Relaxed structures from a DFT study of C at the Σ7 (321)[-111] symmetric tilt grain boundary in fcc Rh

They can include metastable forms and reference structures, such as a clean host or a free molecule. Learned potentials proposed many of the starting structures, and made any amorphous part.

A bicrystal and its third vector (CRh144), relaxed in r2SCAN:
145
Lattice="8.7772 -4.1051 -0.0026 2.1943 8.2103 0.0002 -0.0064 0.0024 24.9673" pbc="T T T"
Rh 4.86 -0.435 0.524
Rh 2.666 3.671 0.523
Rh 9.245 3.675 0.524
Rh 2.856 1.184 0.847
Rh 9.439 1.189 0.839
Rh 7.241 5.289 0.848
Rh 9.317 -1.68 1.372
Rh 7.122 2.425 1.378
Rh 4.928 6.529 1.378
Rh 0.514 -0.155 1.901
Rh 7.097 -0.155 1.9
Rh 4.904 3.947 1.903
Rh 7.137 -2.774 2.426
Rh 4.942 1.328 2.429
Rh 2.748 5.433 2.426
Rh 2.736 2.771 2.946
Rh 9.317 2.775 2.947
Rh 4.929 -1.332 2.95
Rh 2.731 0.137 3.408
Rh 9.312 0.139 3.399
Rh 7.12 4.244 3.411
Rh 0.55 1.614 3.932
Rh 7.133 1.614 3.937
Rh 4.939 5.716 3.934
Rh 7.133 -1.026 4.439
Rh 4.939 3.077 4.446
Rh 2.746 7.184 4.443
Rh 4.941 0.435 4.972
Rh 2.747 4.539 4.956
Rh 9.328 4.542 4.966
Rh 4.939 -2.209 5.472
Rh 2.75 1.895 5.467
Rh 9.329 1.899 5.458
Rh 9.318 -0.736 5.942
Rh 2.739 -0.738 5.951
Rh 7.124 3.366 5.957
Rh 0.556 0.738 6.479
Rh 7.138 0.744 6.491
Rh 4.942 4.843 6.492
Rh 7.124 -1.893 6.973
Rh 4.934 2.212 6.984
Rh 2.739 6.317 6.969
Rh 4.935 -0.435 7.479
Rh 2.731 3.683 7.462
Rh 9.318 3.675 7.47
Rh 2.741 1.025 8.001
Rh 9.332 1.028 7.985
Rh 7.125 5.127 8.002
Rh 9.311 -1.614 8.46
Rh 7.135 2.494 8.513
Rh 4.946 6.597 8.508
Rh 0.558 -0.142 9.003
Rh 7.138 -0.139 9.029
Rh 4.947 3.969 9.042
Rh 7.12 -2.776 9.501
Rh 4.958 1.317 9.517
Rh 2.766 5.461 9.483
Rh 4.939 -1.326 10.025
Rh 2.793 2.761 9.984
Rh 9.328 2.79 10.017
Rh 9.27 0.215 10.545
Rh 2.779 0.131 10.571
Rh 7.148 4.265 10.562
Rh 0.512 1.561 11.031
Rh 7.139 1.687 11.108
Rh 4.969 5.785 11.079
C 1.633 3.095 11.549
Rh 7.004 -1.187 11.629
Rh 4.878 2.926 11.612
Rh 2.652 7.068 11.584
Rh 5.011 0.431 11.958
Rh 9.361 4.53 11.955
Rh 2.881 4.599 12.011
Rh 1.736 0.416 13.049
Rh 8.263 0.427 13.047
Rh 6.097 4.544 13.029
Rh 3.738 -1.178 13.36
Rh 8.104 2.921 13.361
Rh 1.575 2.974 13.5
Rh 6.044 -2.424 13.881
Rh 3.867 1.677 13.884
Rh 1.643 5.799 13.898
Rh 6.048 0.155 14.42
Rh 3.872 4.265 14.445
Rh 10.449 4.272 14.407
Rh 6.025 2.783 14.949
Rh 3.827 6.883 14.948
Rh 8.209 -1.327 14.963
Rh 1.642 1.312 15.484
Rh 8.225 1.336 15.466
Rh 6.04 5.441 15.464
Rh 3.841 -0.138 15.93
Rh 8.234 3.973 15.924
Rh 1.644 3.985 15.972
Rh 6.024 -1.608 16.463
Rh 3.829 2.495 16.46
Rh 10.412 2.501 16.459
Rh 8.22 -3.076 16.967
Rh 6.022 1.031 16.965
Rh 3.832 5.138 16.971
Rh 1.632 -0.438 17.505
Rh 8.215 -0.427 17.497
Rh 6.023 3.676 17.491
Rh 1.635 2.215 18
Rh 8.216 2.217 17.994
Rh 6.023 6.32 17.992
Rh 3.837 0.742 18.475
Rh 8.227 4.849 18.474
Rh 1.645 4.856 18.494
Rh 6.02 -0.736 19.014
Rh 3.827 3.367 19.016
Rh 10.408 3.369 19.014
Rh 8.224 -2.209 19.496
Rh 6.03 1.898 19.497
Rh 3.838 6 19.505
Rh 1.641 0.436 20.002
Rh 8.224 0.438 19.999
Rh 6.031 4.541 19.997
Rh 3.835 -1.025 20.525
Rh 1.641 3.081 20.526
Rh 8.223 3.081 20.524
Rh 6.028 -2.489 21.028
Rh 3.834 1.614 21.03
Rh 1.638 5.722 21.037
Rh 6.016 0.142 21.559
Rh 3.821 4.246 21.561
Rh 10.403 4.247 21.562
Rh 8.212 -1.328 22.017
Rh 6.018 2.777 22.019
Rh 3.823 6.882 22.023
Rh 1.644 1.334 22.541
Rh 8.225 1.336 22.541
Rh 6.032 5.439 22.54
Rh 3.799 -0.15 23.062
Rh 1.603 3.956 23.063
Rh 8.186 3.956 23.06
Rh 6.016 -1.676 23.591
Rh 3.822 2.429 23.592
Rh 10.406 2.431 23.593
Rh 8.333 -2.918 24.12
Rh 6.134 1.187 24.121
Rh 3.945 5.292 24.122
Rh 1.561 -0.431 24.442
Rh 8.142 -0.43 24.439
Rh 5.948 3.674 24.441

A bicrystal and its third vector (CRh48), relaxed in r2SCAN:
49
Lattice="4.3886 4.1051 -0.0032 -2.1943 4.1051 0.0029 -0.0231 0.0053 25.1316" pbc="T T T"
Rh 2.658 3.676 0.517
Rh 0.652 5.296 0.841
Rh 0.533 2.431 1.378
Rh -1.685 3.952 1.894
Rh 2.74 5.438 2.422
Rh 2.73 2.778 2.943
Rh 0.529 4.247 3.402
Rh 0.543 1.618 3.928
Rh -1.651 3.085 4.441
Rh 2.738 4.546 4.954
Rh 0.545 6.01 5.459
Rh 0.536 3.375 5.946
Rh 0.548 0.743 6.479
Rh 2.731 6.32 6.969
Rh 2.725 3.684 7.463
Rh 0.545 5.133 7.993
Rh 0.542 2.495 8.467
Rh -1.648 3.962 9.009
Rh 2.748 5.452 9.498
Rh 2.781 2.776 10.02
Rh 0.505 4.285 10.588
Rh 0.515 1.57 11.062
C 1.64 3.089 11.639
Rh 2.682 7.075 11.62
Rh 2.854 4.599 12.11
Rh -0.538 4.517 13.179
Rh 1.551 2.975 13.609
Rh 1.633 5.781 14.043
Rh 3.834 4.271 14.577
Rh -0.592 2.781 15.111
Rh -0.583 5.425 15.621
Rh 1.614 3.984 16.113
Rh 1.603 6.608 16.621
Rh 3.803 5.138 17.123
Rh -0.591 3.675 17.66
Rh 1.606 2.222 18.153
Rh 1.614 4.859 18.645
Rh 1.604 7.478 19.175
Rh -0.581 1.9 19.659
Rh -0.583 4.546 20.16
Rh 1.611 3.085 20.682
Rh 1.609 5.726 21.192
Rh 3.792 4.252 21.718
Rh -0.594 2.781 22.181
Rh -0.58 5.446 22.7
Rh 1.576 3.962 23.216
Rh 1.598 6.543 23.754
Rh -0.476 1.191 24.281
Rh -0.662 3.679 24.598
